Relaxed point defects in Cu4Al4Si7Se10S8 (P1)

Each is one defect in a periodic cell, named by the atoms that it adds and removes. Nearby atoms may have rearranged, and its site needn't be the most stable one. Unless it was free, the lattice is the bulk crystal's, which may come from another functional.

Se in place of one Al atom (Al7Cu8S16Se21Si14, charge -5), loosely relaxed in r2SCAN:
66
Lattice="7.5808 7.5804 -0.0076 -7.5822 7.5819 0.0017 1.8863 -1.8992 12.9852" pbc="T T T"
Si 0.063 0.088 0.064
Se -0.157 3.694 0.132
Si -0.039 7.73 0.114
Se -0.169 11.272 0.173
Si -0.029 5.655 1.332
Si -0.001 13.22 1.355
Si 0.018 1.911 1.674
Si -0.041 9.521 1.791
Se 1.924 5.66 2.536
Se 2.425 9.502 2.47
Se 2.266 1.906 2.58
Se -5.672 5.674 2.637
Se -1.916 5.702 2.647
Se -2.375 9.498 2.625
Se 5.328 9.491 2.564
Se 5.692 5.709 2.665
Cu 1.951 7.649 3.914
Al 1.912 3.765 4.005
Al -1.869 7.677 4.028
Al 5.673 7.668 4.033
Al 1.9 11.236 3.953
Cu -1.845 3.746 4.065
Cu -5.744 7.634 4.058
Cu -1.849 11.326 4.104
S 0.077 7.629 5.172
S 0.045 3.707 5.331
S -3.807 3.837 5.293
S 3.748 3.933 5.29
S -3.789 7.45 5.276
S 3.787 7.538 5.267
S 0.092 11.218 5.289
S -0.035 0.125 5.351
Si -3.799 5.652 6.396
Si -0.049 9.381 6.43
Si 0.014 1.918 6.504
Si 3.885 5.739 6.463
S -1.819 9.427 7.394
S -1.958 5.642 7.483
S 5.593 5.586 7.531
S -5.626 5.693 7.509
S 1.95 5.762 7.484
S 1.805 9.418 7.613
S -1.788 1.947 7.667
S 1.818 1.888 7.668
Cu 5.611 7.468 8.719
Cu -1.851 7.581 8.674
Cu 1.827 3.94 8.796
Cu 1.96 11.406 8.772
Al 1.905 -0.076 8.879
Al -1.902 3.885 8.884
Al 1.912 7.529 8.876
Se 7.555 7.55 10.236
Se -0.055 3.799 10.344
Se -0.028 7.625 10.268
Se -3.752 7.69 10.272
Se 3.789 7.718 10.326
Se 3.842 11.291 10.348
Se 5.635 3.223 10.49
Se 3.225 3.76 10.728
Se 0.533 11.282 10.672
Si -3.812 5.737 11.512
Si 7.666 5.681 11.6
Si 0.011 5.754 11.585
Si 3.681 5.77 11.616
Se 5.682 5.825 12.796
Se -1.928 5.865 12.824

Se in place of one Al atom (Al7Cu8S16Se21Si14, charge -2, atomic moments summing to 0.7 μB), loosely relaxed in r2SCAN:
66
Lattice="7.5808 7.5804 -0.0076 -7.5822 7.5819 0.0017 1.8863 -1.8992 12.9852" pbc="T T T"
Se -0.205 3.747 0.048
Si -0.078 7.613 0.036
Se -0.244 11.32 0.121
Si -0.039 1.896 1.419
Si -0.035 5.626 1.373
Si -0.065 13.245 1.387
Si -0.099 9.496 1.5
Se 1.92 5.659 2.548
Se 1.947 9.511 2.55
Se 1.961 1.91 2.573
Se -1.942 5.675 2.637
Se 5.589 9.458 2.637
Se 1.88 13.261 2.596
Se 5.63 5.676 2.675
Se -2.058 9.479 2.687
Al 1.83 3.798 4.047
Cu 1.866 7.589 3.987
Cu -1.832 3.772 4.105
Cu -5.754 7.607 4.068
Al -1.816 7.573 4.094
Al 5.741 7.577 4.107
Al 1.78 11.36 4.058
Cu -1.862 11.366 4.172
S -3.834 3.854 5.247
S 3.78 7.526 5.23
S 3.711 3.885 5.286
S -3.776 7.491 5.26
S 0.045 7.604 5.328
S 0.003 0.068 5.433
S 0.025 3.711 5.414
S 0.023 11.266 5.432
Si -3.782 5.672 6.38
Si 3.831 5.724 6.443
Si 0.019 1.893 6.544
Si -0.065 9.4 6.534
S 5.566 5.631 7.504
S -5.592 5.673 7.499
S -1.943 5.655 7.466
S 1.948 5.72 7.516
S 1.862 9.364 7.563
S -1.815 9.472 7.573
S -1.81 1.95 7.655
S 1.826 1.866 7.7
Cu 2.284 11.322 8.627
Cu -1.902 7.543 8.716
Cu 5.569 7.491 8.729
Cu 1.914 3.9 8.845
Al 1.875 -0.104 8.884
Al -1.817 3.885 8.85
Al 1.911 7.513 8.88
Se 6.081 3.891 10.152
Se 7.516 7.469 10.231
Se -0.046 7.619 10.273
Se -3.785 7.675 10.287
Se -3.606 3.686 10.396
Se 0.031 3.781 10.351
Se 3.765 7.76 10.352
Se 3.538 3.825 10.611
Se 0.924 11.214 10.567
Si 7.373 5.504 11.457
Si -3.811 5.724 11.515
Si -0.091 5.734 11.56
Si 3.718 5.83 11.639
Si 9.349 5.672 12.914
Se -1.965 5.853 12.907
Se 5.598 5.977 12.95

Se in place of one Si atom (Al8Cu8S16Se21Si13, charge +2), relaxed in r2SCAN:
66
Lattice="7.5808 7.5804 -0.0076 -7.5822 7.5819 0.0017 1.8863 -1.8992 12.9852" pbc="T T T"
Si 0 7.55 0.02
Se -0.009 3.732 0.101
Se -7.417 7.557 0.1
Se -0.084 11.394 0.071
Si 0.025 9.508 1.44
Si 0.034 5.62 1.457
Si 0.083 13.124 1.55
Si 0.112 1.988 1.571
Se 5.683 5.706 2.616
Se 5.66 9.425 2.573
Se -1.945 9.469 2.62
Se 2.018 9.474 2.585
Se 2.075 1.888 2.685
Se -1.9 5.639 2.658
Se -5.583 5.671 2.72
Se 1.955 5.683 2.675
Cu -1.816 3.722 4.117
Al 1.843 3.797 4.146
Al -1.774 7.565 4.079
Cu 1.865 7.622 4.12
Al 5.802 7.58 4.119
Al 1.859 11.306 4.124
Cu -1.808 11.374 4.095
Cu -5.702 7.592 4.179
S -3.781 3.79 5.338
S 3.806 3.89 5.307
S -3.7 7.469 5.317
S 3.85 7.546 5.308
S 0.024 11.291 5.449
S 0.019 0.033 5.486
S 0.008 3.684 5.478
S 0.019 7.628 5.451
Si -3.732 5.639 6.429
Si 3.796 5.718 6.425
Si 0.035 1.862 6.593
Si -0.008 9.458 6.551
S -5.571 5.694 7.537
S 1.971 5.699 7.535
S -1.942 5.606 7.597
S 5.619 5.642 7.568
S 1.9 1.883 7.657
S -1.858 9.442 7.658
S 1.801 9.465 7.706
S -1.779 1.83 7.782
Al 2.049 -0.06 8.833
Al 5.584 3.773 8.849
Cu 1.921 3.852 8.862
Cu -1.901 7.482 8.882
Al 1.877 7.513 8.875
Cu 1.938 11.446 8.865
Al -1.911 3.805 8.964
Cu 5.826 7.398 9.062
Se 3.766 7.68 10.344
Se -0.038 11.492 10.266
Se 0.199 0.281 10.401
Se 3.759 3.664 10.416
Se 0.019 3.778 10.371
Se 0.005 7.631 10.361
Se -3.752 7.686 10.445
Se 3.756 11.266 10.458
Si 6.82 5.937 10.859
Si -3.609 5.688 11.55
Si 3.731 5.691 11.522
Si -0.031 5.705 11.593
Se 5.649 5.949 12.771
Se -1.868 5.789 12.982

Se in place of one Si atom (Al8Cu8S16Se21Si13, charge -2), loosely relaxed in r2SCAN:
66
Lattice="7.5808 7.5804 -0.0076 -7.5822 7.5819 0.0017 1.8863 -1.8992 12.9852" pbc="T T T"
Si 0.025 7.55 0.022
Si -0.015 0.023 0.072
Se -0.105 3.805 0.086
Si 0.012 9.533 1.318
Si -0.012 1.961 1.434
Si -0.035 5.648 1.435
Se -0.123 13.729 1.952
Se 4.994 5.635 2.495
Se 1.977 1.907 2.614
Se -5.17 5.762 2.626
Se -1.958 9.469 2.619
Se 1.986 9.482 2.598
Se 5.582 9.47 2.58
Se -1.968 5.67 2.674
Se 1.875 5.713 2.698
Al 5.731 7.415 3.858
Al 1.924 11.457 3.948
Cu -1.91 11.477 4.032
Cu -1.854 3.749 4.131
Al 1.826 3.773 4.087
Al -1.821 7.614 4.078
Cu -5.597 7.576 4.177
Cu 1.898 7.663 4.165
S -0.024 0.032 5.323
S 3.737 3.824 5.344
S 3.875 7.529 5.346
S 0.031 11.34 5.299
S 0.005 3.677 5.439
S -3.815 3.821 5.356
S -3.68 7.55 5.434
S 0.002 7.671 5.438
Si -3.772 5.662 6.437
Si 3.797 5.688 6.406
Si -0.022 1.814 6.499
Si 0.017 9.538 6.475
S 5.641 5.623 7.513
S 1.979 5.689 7.544
S -1.964 5.62 7.577
S -5.603 5.678 7.563
S 1.786 1.819 7.685
S -1.811 1.886 7.694
S -1.786 9.538 7.667
S 1.817 9.474 7.662
Cu -1.94 7.521 8.825
Cu 5.689 7.46 8.829
Al 1.906 -0.104 8.917
Al -1.9 3.812 8.931
Cu 1.91 3.819 8.851
Al 5.692 3.859 8.916
Al 1.895 7.519 8.867
Cu 1.93 11.42 8.899
Se -0.032 7.58 10.265
Se 3.806 7.65 10.3
Se 7.576 7.564 10.339
Se 0.012 3.741 10.36
Se 3.796 3.668 10.373
Se -3.795 7.631 10.392
Se 3.806 11.221 10.424
Se 0.009 11.303 10.374
Si 3.805 5.684 11.521
Si -3.767 5.636 11.6
Si 7.522 5.647 11.609
Si -0.011 5.698 11.571
Se -1.887 5.819 12.906
Se 5.635 5.826 12.911
Se 1.801 9.204 12.859

Se in place of one Si atom (Al8Cu8S16Se21Si13, charge -4), loosely relaxed in r2SCAN:
66
Lattice="7.5808 7.5804 -0.0076 -7.5822 7.5819 0.0017 1.8863 -1.8992 12.9852" pbc="T T T"
Se -0.228 11.364 0.037
Se -0.261 3.876 0.101
Se -3.109 7.919 0.123
Se -5.649 7.016 0.288
Si -0.133 13.502 1.052
Si -0.255 1.777 1.215
Si -0.059 5.713 1.404
Si -0.035 9.565 1.411
Se 1.832 1.937 2.528
Se 5.61 5.779 2.616
Se 1.948 9.496 2.62
Se -1.953 5.718 2.719
Se 1.857 5.713 2.672
Se -1.944 9.572 2.738
Se 5.481 9.588 2.706
Se 1.62 13.209 2.848
Al 1.763 3.746 4.026
Al 5.711 7.654 4.032
Al -1.854 7.631 4.101
Cu 1.826 7.629 4.129
Cu -5.778 7.677 4.052
Cu -1.812 11.512 4.138
Cu -1.825 3.838 4.203
Al 1.752 11.326 4.15
S 3.732 3.877 5.254
S -3.8 7.539 5.295
S 3.812 7.509 5.326
S -0.056 0.121 5.425
S -3.858 3.879 5.352
S 0.029 3.751 5.503
S -0.05 7.623 5.463
S -0.026 11.258 5.538
Si -3.857 5.719 6.431
Si 3.808 5.668 6.421
Si -0.003 1.902 6.573
Si -0.043 9.424 6.606
S -2.015 5.689 7.523
S -5.663 5.771 7.549
S 5.615 5.642 7.566
S 2.015 5.688 7.564
S 1.848 9.396 7.59
S 1.843 1.847 7.668
S -1.784 1.92 7.747
S -1.855 9.498 7.747
Cu 1.832 11.401 8.716
Cu 1.972 3.81 8.863
Al -1.916 3.897 8.901
Cu -1.936 7.498 8.887
Al 2.008 7.519 8.891
Cu 5.769 7.471 8.932
Al 1.855 -0.025 8.987
Al 5.718 3.866 9.002
Se 0.068 7.605 10.208
Se 3.734 11.162 10.187
Se 0.022 3.773 10.282
Se 0.061 11.272 10.315
Se 3.807 3.695 10.42
Se -3.806 7.549 10.423
Se 3.851 7.655 10.394
Se 7.625 7.431 10.454
Si -4.614 5.528 11.251
Si 0.186 5.721 11.51
Si 3.994 5.682 11.667
Si 8.155 5.452 11.893
Se 5.814 5.688 12.914
Si 2.01 5.733 12.964

Se in place of one Si atom (Al8Cu8S16Se21Si13, charge -6), loosely relaxed in r2SCAN:
66
Lattice="7.5808 7.5804 -0.0076 -7.5822 7.5819 0.0017 1.8863 -1.8992 12.9852" pbc="T T T"
Se -0.102 3.922 0.039
Se 3.749 7.327 0.085
Si 0.044 7.591 0.102
Se -0.326 11.464 0.22
Si -0.277 0.415 0.546
Si -0.073 5.601 1.371
Si -0.055 9.579 1.476
Si -0.302 13.437 1.553
Se 2.142 1.969 2.616
Se -2.073 9.479 2.632
Se 1.974 9.545 2.608
Se -1.992 5.638 2.692
Se 5.405 9.482 2.657
Se 1.747 13.372 2.662
Se 1.796 5.732 2.752
Se 5.477 5.716 2.926
Al 1.811 3.693 4.035
Al -1.955 7.564 4.037
Al 1.788 11.449 4.04
Cu 1.816 7.661 4.139
Cu -5.8 7.774 4.108
Al 5.644 7.795 4.134
Cu -1.804 3.682 4.155
Cu -2.016 11.308 4.196
S -3.885 3.952 5.313
S -3.822 7.54 5.342
S -0.065 11.338 5.347
S 3.761 7.591 5.431
S -0.136 7.674 5.369
S -0.052 0.131 5.462
S 0.049 3.746 5.497
S 3.649 3.939 5.451
Si -0.126 9.51 6.441
Si -3.806 5.739 6.478
Si 3.75 5.772 6.536
Si 0.011 1.925 6.616
S 1.686 9.555 7.46
S -1.987 5.626 7.557
S 5.629 5.696 7.584
S -5.607 5.815 7.65
S -1.888 9.59 7.635
S 1.85 1.904 7.752
S -1.706 1.979 7.818
S 2.062 5.969 7.782
Cu -1.74 7.579 8.757
Cu 1.755 11.495 8.766
Cu 1.895 3.965 8.86
Cu 5.848 7.532 8.915
Al 5.64 3.902 8.953
Al 1.992 0.015 9.05
Al 2.323 7.987 9.053
Al -2.211 4.005 9.231
Se 3.503 10.246 9.818
Se 0.214 7.716 10.229
Se -0.017 3.858 10.315
Se -3.607 7.892 10.32
Se 3.746 3.588 10.374
Se -0.048 11.397 10.359
Se 0.093 -0.026 10.497
Se 4.06 7.411 10.633
Si -3.019 5.721 10.915
Si 0.171 5.793 11.532
Si 3.836 5.452 11.717
Se -4.811 4.812 11.897
Si 7.598 5.639 11.862
Se -1.691 6.096 12.766

Se in place of one Si atom (Al8Cu8S16Se21Si13, charge +1, atomic moments summing to 0.6 μB), relaxed in r2SCAN:
66
Lattice="7.5808 7.5804 -0.0076 -7.5822 7.5819 0.0017 1.8863 -1.8992 12.9852" pbc="T T T"
Si 0.013 7.561 0.003
Se -0.043 3.739 0.095
Se -7.43 7.564 0.082
Se -0.085 11.4 0.074
Si 0.031 5.633 1.441
Si 0.027 9.509 1.435
Si 0.098 1.983 1.549
Si 0.085 13.146 1.534
Se 5.701 5.709 2.631
Se 5.66 9.428 2.582
Se -1.941 9.474 2.625
Se 2.017 9.481 2.589
Se 2.063 1.894 2.666
Se -1.893 5.649 2.665
Se -5.588 5.676 2.719
Se 1.951 5.685 2.663
Cu -1.817 3.728 4.122
Al 1.842 3.8 4.131
Al -1.777 7.572 4.088
Cu 1.863 7.619 4.115
Al 5.803 7.585 4.13
Al 1.859 11.311 4.127
Cu -1.806 11.371 4.108
Cu -5.702 7.603 4.175
S -3.782 3.806 5.338
S 3.795 3.873 5.294
S -3.704 7.481 5.321
S 3.847 7.529 5.304
S 0.024 0.052 5.485
S 0.019 3.693 5.469
S 0.019 7.638 5.451
S 0.032 11.293 5.452
Si -3.742 5.653 6.443
Si 3.808 5.696 6.428
Si 0.036 1.879 6.607
Si -0.004 9.464 6.568
S 5.635 5.636 7.523
S 1.98 5.697 7.537
S -1.937 5.62 7.586
S -5.57 5.694 7.556
S 1.896 1.868 7.672
S -1.847 9.483 7.666
S 1.824 9.453 7.692
S -1.78 1.861 7.763
Al 1.972 -0.069 8.89
Cu 1.928 3.845 8.86
Al 5.672 3.822 8.92
Cu -1.901 7.503 8.859
Al 1.895 7.51 8.886
Cu 1.941 11.429 8.864
Al -1.89 3.816 8.953
Cu 5.767 7.387 9.033
Se -0.002 7.62 10.345
Se 0.03 11.399 10.333
Se 3.77 3.683 10.403
Se 0.03 3.774 10.374
Se -3.745 7.693 10.424
Se 3.748 7.701 10.373
Se 3.784 11.28 10.447
Se 0.187 0.19 10.455
Si 6.629 5.836 10.748
Si -3.601 5.706 11.529
Si 3.782 5.697 11.546
Si -0.024 5.704 11.59
Se 5.66 5.882 12.817
Se -1.868 5.798 12.975

Se in place of one Si atom (Al8Cu8S16Se21Si13, charge -1, atomic moments summing to 0.6 μB), loosely relaxed in r2SCAN:
66
Lattice="7.5808 7.5804 -0.0076 -7.5822 7.5819 0.0017 1.8863 -1.8992 12.9852" pbc="T T T"
Si 0.014 0.043 0.002
Si 0.029 7.539 -0.001
Se -0.116 3.802 0.082
Si -0.007 1.956 1.437
Si -0.009 5.644 1.446
Si -0.025 9.493 1.383
Se -0.017 13.576 1.75
Se 1.969 1.886 2.621
Se -5.123 5.694 2.583
Se 5.107 5.691 2.56
Se -1.987 9.47 2.635
Se 1.972 9.481 2.574
Se 5.592 9.455 2.596
Se -1.935 5.671 2.684
Se 1.92 5.696 2.674
Al 5.637 7.482 4
Al 1.933 11.44 3.977
Cu -1.843 3.742 4.132
Al 1.836 3.771 4.087
Cu -5.643 7.496 4.101
Al -1.824 7.604 4.096
Cu 1.856 7.64 4.131
Cu -1.897 11.477 4.054
S 7.544 7.605 5.312
S 0.043 11.34 5.313
S 0.017 3.68 5.435
S -3.803 3.814 5.362
S 3.741 3.833 5.352
S -3.713 7.531 5.396
S 3.794 7.547 5.388
S -0.006 7.669 5.446
Si -3.771 5.663 6.441
Si 3.771 5.682 6.437
Si -0.011 1.822 6.497
Si 0.021 9.536 6.487
S 5.617 5.649 7.532
S -5.608 5.683 7.549
S -1.954 5.634 7.57
S 1.952 5.684 7.562
S 1.804 1.816 7.659
S -1.811 1.894 7.675
S -1.793 9.544 7.656
S 1.824 9.47 7.663
Cu -1.918 7.538 8.822
Cu 5.669 7.496 8.848
Al 1.91 -0.097 8.903
Al -1.897 3.818 8.916
Cu 1.913 3.801 8.85
Al 5.685 3.861 8.912
Al 1.898 7.524 8.876
Cu 1.934 11.425 8.878
Se -0.001 0.003 10.339
Se -0.015 7.593 10.301
Se 3.789 7.672 10.342
Se 0.011 3.739 10.355
Se 3.795 3.668 10.378
Se -3.785 7.664 10.371
Se 3.805 11.239 10.409
Se 0.015 11.324 10.356
Si 3.83 5.681 11.526
Si -3.737 5.669 11.556
Si -0.025 5.683 11.572
Si 7.518 5.667 11.589
Se -1.89 5.823 12.914
Se 5.651 5.816 12.928
Se 1.681 9.281 12.96

Se in place of one Si atom (Al8Cu8S16Se21Si13, charge -3, atomic moments summing to 0.5 μB), loosely relaxed in r2SCAN:
66
Lattice="7.5808 7.5804 -0.0076 -7.5822 7.5819 0.0017 1.8863 -1.8992 12.9852" pbc="T T T"
Se -3.36 8.138 -0.002
Se -0.255 3.887 0.095
Se -0.102 11.307 0.144
Se -5.865 6.943 0.306
Si -0.267 1.789 1.203
Si -0.04 5.698 1.396
Si 0.196 13.174 1.447
Si -0.012 9.456 1.462
Se 1.833 1.917 2.544
Se 1.887 5.685 2.645
Se 5.752 5.772 2.597
Se 1.977 9.447 2.643
Se -1.947 5.715 2.685
Se -1.943 9.547 2.721
Se 5.466 9.592 2.717
Se 1.897 13.144 2.993
Al 1.777 3.733 4.014
Al 5.755 7.678 4.04
Al -1.846 7.609 4.09
Cu 1.81 7.571 4.137
Cu -5.753 7.71 4.122
Cu -1.804 11.48 4.12
Cu -1.826 3.844 4.199
Al 1.822 11.206 4.255
S 3.751 3.869 5.233
S -3.772 7.522 5.314
S 3.823 7.484 5.282
S -3.797 3.837 5.43
S -0.037 0.119 5.455
S 0.038 3.768 5.482
S -0.053 7.606 5.466
S -0.022 11.248 5.537
Si 3.794 5.659 6.398
Si -3.818 5.706 6.465
Si 0.014 1.932 6.57
Si -0.061 9.409 6.607
S 5.601 5.635 7.537
S 2 5.685 7.543
S -5.646 5.766 7.546
S -1.991 5.702 7.573
S 1.828 9.403 7.595
S 1.868 1.903 7.655
S -1.786 1.958 7.715
S -1.889 9.474 7.726
Cu 1.835 11.407 8.734
Cu 5.662 7.507 8.825
Al 1.923 0.007 8.93
Cu 1.931 3.845 8.885
Al 5.649 3.847 8.945
Al -1.924 3.902 8.938
Cu -1.947 7.511 8.939
Al 1.993 7.51 8.876
Se 0.087 7.645 10.224
Se 3.718 11.129 10.217
Se -0.008 0.045 10.278
Se 0 3.835 10.334
Se -0.007 11.331 10.267
Se 3.791 3.686 10.428
Se 3.838 7.656 10.38
Se -3.837 7.53 10.473
Si -4.756 5.492 11.205
Si 7.961 5.706 11.533
Si 3.971 5.684 11.628
Si 0.093 5.789 11.585
Se 5.848 5.793 12.839
Si 2.005 5.69 12.953

Se in place of one Si atom (Al8Cu8S16Se21Si13, charge -5, atomic moments summing to 0.6 μB), loosely relaxed in r2SCAN:
66
Lattice="7.5808 7.5804 -0.0076 -7.5822 7.5819 0.0017 1.8863 -1.8992 12.9852" pbc="T T T"
Se -0.119 3.921 0.011
Si 0.055 7.621 0.083
Se -0.289 11.498 0.212
Si -0.421 0.469 0.665
Si -0.025 5.6 1.346
Si -0.021 9.594 1.466
Si -0.277 13.428 1.582
Se 2.117 1.891 2.553
Se 5.497 9.333 2.556
Se 1.984 9.546 2.632
Se -1.946 5.652 2.678
Se 1.849 5.7 2.719
Se -2.004 9.476 2.663
Se 1.774 13.369 2.661
Se 5.493 5.621 2.928
Cu -1.822 3.627 4.031
Al 1.819 3.631 3.967
Al -1.9 7.556 4.069
Cu 1.834 7.624 4.122
Cu -5.804 7.749 4.118
Al 5.655 7.681 4.142
Al 1.819 11.45 4.054
Cu -1.895 11.261 4.264
S -3.841 3.914 5.291
S -3.805 7.515 5.331
S 0.029 3.677 5.4
S 3.68 3.852 5.39
S 3.753 7.531 5.424
S -0.069 7.682 5.408
S 0.033 11.33 5.446
S -0.064 0.082 5.477
Si -3.778 5.714 6.468
Si 3.745 5.672 6.475
Si -0.009 9.493 6.523
Si -0.05 1.906 6.598
S -1.948 5.661 7.538
S 1.938 5.708 7.611
S 5.579 5.687 7.586
S 1.802 9.46 7.61
S 1.809 1.865 7.711
S -5.551 5.732 7.681
S -1.801 9.598 7.669
S -1.747 2.046 7.811
Cu -1.849 7.579 8.774
Cu 1.857 3.824 8.912
Al 1.992 7.569 8.889
Cu 5.773 7.596 8.856
Cu 1.866 11.413 8.905
Al 1.972 -0.005 9.013
Al 5.662 3.912 8.977
Al -2.138 4.195 9.313
Se 3.684 10.536 10.136
Se 0.089 7.685 10.268
Se -3.685 8.039 10.31
Se 0.047 0.01 10.431
Se 3.754 3.656 10.394
Se -0.022 3.855 10.414
Se 3.847 7.563 10.387
Se -0.04 11.43 10.406
Si -2.967 5.927 10.956
Si 3.77 5.617 11.58
Si 0.108 5.801 11.621
Si 7.587 5.732 11.83
Se -4.827 5.051 11.944
Se 5.556 5.734 12.943
Se -1.709 6.221 12.876

Se in place of one S atom (Al8Cu8S15Se21Si14, charge -2), loosely relaxed in r2SCAN:
66
Lattice="7.5808 7.5804 -0.0076 -7.5822 7.5819 0.0017 1.8863 -1.8992 12.9852" pbc="T T T"
Si 0.018 0.01 0.037
Si 0.04 7.597 0.045
Se -0.113 3.727 0.141
Se -0.119 11.3 0.14
Si 0.001 5.624 1.404
Si 0.003 13.201 1.39
Si -0.003 1.889 1.661
Si -0.006 9.467 1.679
Se 2.329 9.482 2.549
Se 2.29 1.91 2.568
Se -5.64 5.723 2.626
Se 5.646 5.72 2.623
Se -2.33 9.485 2.569
Se 5.288 9.503 2.581
Se -1.919 5.695 2.668
Se 1.911 5.702 2.672
Al 1.891 3.724 4.023
Al -1.903 7.675 4.021
Al 5.68 7.668 4.017
Cu -1.959 11.336 4.022
Al 1.973 11.323 3.964
Cu -1.83 3.738 4.089
Cu -5.727 7.67 4.086
Cu 1.854 7.69 4.084
S -3.778 3.868 5.339
S 3.753 3.862 5.344
S -3.775 7.503 5.34
S 3.805 7.497 5.335
S -0.04 0.1 5.356
S 0.046 3.691 5.367
S -0.042 7.691 5.351
Se 0.027 11.404 5.367
Si -3.776 5.686 6.446
Si 3.776 5.682 6.446
Si 0.007 1.892 6.514
Si -0.003 9.463 6.539
S -5.595 5.706 7.584
S -1.943 5.653 7.562
S 1.949 5.703 7.571
S 5.601 5.654 7.572
S -1.8 1.935 7.684
S 1.82 1.86 7.676
S 1.82 9.43 7.686
S -1.812 9.506 7.705
Al 1.919 -0.059 8.919
Cu 1.916 3.832 8.878
Al 5.677 3.85 8.94
Al -1.892 3.853 8.934
Cu -1.917 7.512 8.862
Al 1.904 7.512 8.924
Cu 5.66 7.529 8.851
Cu 1.926 11.408 8.874
Se -0.003 0.028 10.324
Se -0.009 7.604 10.341
Se 3.793 3.679 10.404
Se 0.014 3.753 10.374
Se -3.781 7.693 10.382
Se 3.791 7.691 10.373
Se 0.017 11.335 10.36
Se 3.805 11.263 10.396
Si -3.786 5.694 11.565
Si 0.004 5.691 11.61
Si 3.81 5.695 11.56
Si 7.567 5.694 11.588
Se -1.909 5.804 12.897
Se 5.677 5.803 12.91

S in place of one Cu atom (Al8Cu7S17Se20Si14, charge +1), loosely relaxed in r2SCAN:
66
Lattice="7.5808 7.5804 -0.0076 -7.5822 7.5819 0.0017 1.8863 -1.8992 12.9852" pbc="T T T"
Se -0.162 3.795 0.001
Se -0.215 11.309 0.001
Si -0.152 1.93 1.306
Si -0.089 13.184 1.292
Si -0.021 5.624 1.403
Si -0.033 9.491 1.414
Se 1.991 13.166 2.387
Se 1.918 1.899 2.481
Se 1.99 9.537 2.542
Se 1.937 5.593 2.606
Se -1.971 9.434 2.642
Se 5.567 9.466 2.613
Se -1.907 5.68 2.668
Se 5.685 5.652 2.671
S -6.33 7.552 3.538
Cu 1.892 7.602 4.014
Cu -1.851 3.767 4.11
Al -1.743 7.565 4.143
Al 5.76 7.582 4.083
Cu -1.826 11.312 4.127
Al 1.858 11.34 4.127
Al 1.818 3.799 4.18
S 3.766 3.824 5.32
S -3.798 3.869 5.313
S -3.622 7.514 5.345
S 3.804 7.476 5.268
S -0.021 3.686 5.445
S 0.099 7.667 5.427
S 0.034 11.319 5.441
S 7.365 7.633 5.672
Si -3.707 5.721 6.441
Si 3.777 5.674 6.44
Si 0.055 9.48 6.567
Si -0.061 1.931 6.673
S -5.553 5.717 7.533
S -1.907 5.642 7.591
S 5.59 5.646 7.563
S 1.957 5.692 7.558
S 1.806 1.892 7.704
S -1.791 9.498 7.663
S 1.872 9.462 7.699
S -1.895 1.973 7.756
Cu 5.639 7.521 8.848
Al 1.931 -0.067 8.893
Al 5.666 3.826 8.908
Cu 1.916 3.861 8.905
Cu -1.906 7.528 8.855
Al 1.92 7.514 8.907
Cu 1.965 11.46 8.859
Al -1.922 3.88 8.992
Se -0.006 0.03 10.292
Se -0.001 7.618 10.328
Se 0.022 11.334 10.302
Se 3.797 3.669 10.408
Se 0.006 3.77 10.392
Se -3.777 7.712 10.374
Se 3.793 7.686 10.387
Se 3.784 11.283 10.453
Si -3.752 5.728 11.544
Si 3.855 5.685 11.53
Si 7.492 5.683 11.503
Si -0.027 5.712 11.586
Se 5.684 5.789 12.923
Se -1.908 5.859 12.918
Si 1.849 13.242 12.898
Si 1.932 5.653 12.972

S in place of one Cu atom (Al8Cu7S17Se20Si14, charge -1), loosely relaxed in r2SCAN:
66
Lattice="7.5808 7.5804 -0.0076 -7.5822 7.5819 0.0017 1.8863 -1.8992 12.9852" pbc="T T T"
Si 0.022 7.584 -0.004
Se -0.152 3.767 0.077
Se -0.182 11.361 0.093
Si 0.066 5.631 1.394
Si -0.381 13.24 1.363
Si -0.005 1.926 1.483
Si -0.032 9.498 1.469
Se -4.563 5.547 2.325
Se 5.302 5.706 2.636
Se 1.967 9.508 2.573
Se 5.558 9.483 2.615
Se 1.9 1.801 2.686
Se -1.773 5.656 2.732
Se 1.957 5.671 2.655
Se -1.999 9.458 2.652
S 0.898 13.466 3.026
Al 2.01 11.54 3.906
Al 1.796 3.727 4.075
Cu 1.833 7.632 4.094
Al 5.717 7.606 4.111
Cu -1.862 11.389 4.138
Cu -1.848 3.724 4.201
Al -1.821 7.593 4.163
S 3.731 3.852 5.325
S -3.725 7.514 5.344
S 3.776 7.536 5.333
S 0.099 11.287 5.339
S -3.804 3.833 5.409
S -0.07 0.14 5.462
S 0.016 3.768 5.489
S 0.022 7.663 5.468
Si -3.743 5.717 6.439
Si 3.765 5.691 6.428
Si 0.046 9.532 6.523
Si -0.057 1.915 6.567
S 5.602 5.68 7.531
S -5.587 5.725 7.554
S -1.952 5.687 7.62
S 1.967 5.715 7.585
S 1.785 1.9 7.7
S -1.856 1.982 7.743
S 1.85 9.49 7.7
S -1.79 9.555 7.669
Cu 5.632 7.534 8.837
Al 1.907 -0.043 8.881
Cu 1.912 3.858 8.902
Al 5.678 3.884 8.898
Cu -1.931 7.592 8.866
Al 1.915 7.554 8.895
Cu 1.949 11.471 8.883
Al -1.919 3.889 8.97
Se -0.024 0.077 10.29
Se 0.002 7.659 10.312
Se 0.01 11.39 10.335
Se 3.806 3.713 10.405
Se 0.003 3.791 10.394
Se -3.811 7.711 10.384
Se 3.787 7.722 10.38
Se 3.793 11.293 10.458
Si 3.832 5.726 11.537
Si 7.516 5.755 11.533
Si -3.762 5.728 11.576
Si -0.035 5.75 11.567
Se 5.671 5.869 12.908
Se -1.887 5.99 12.895
Si 9.428 5.702 12.968
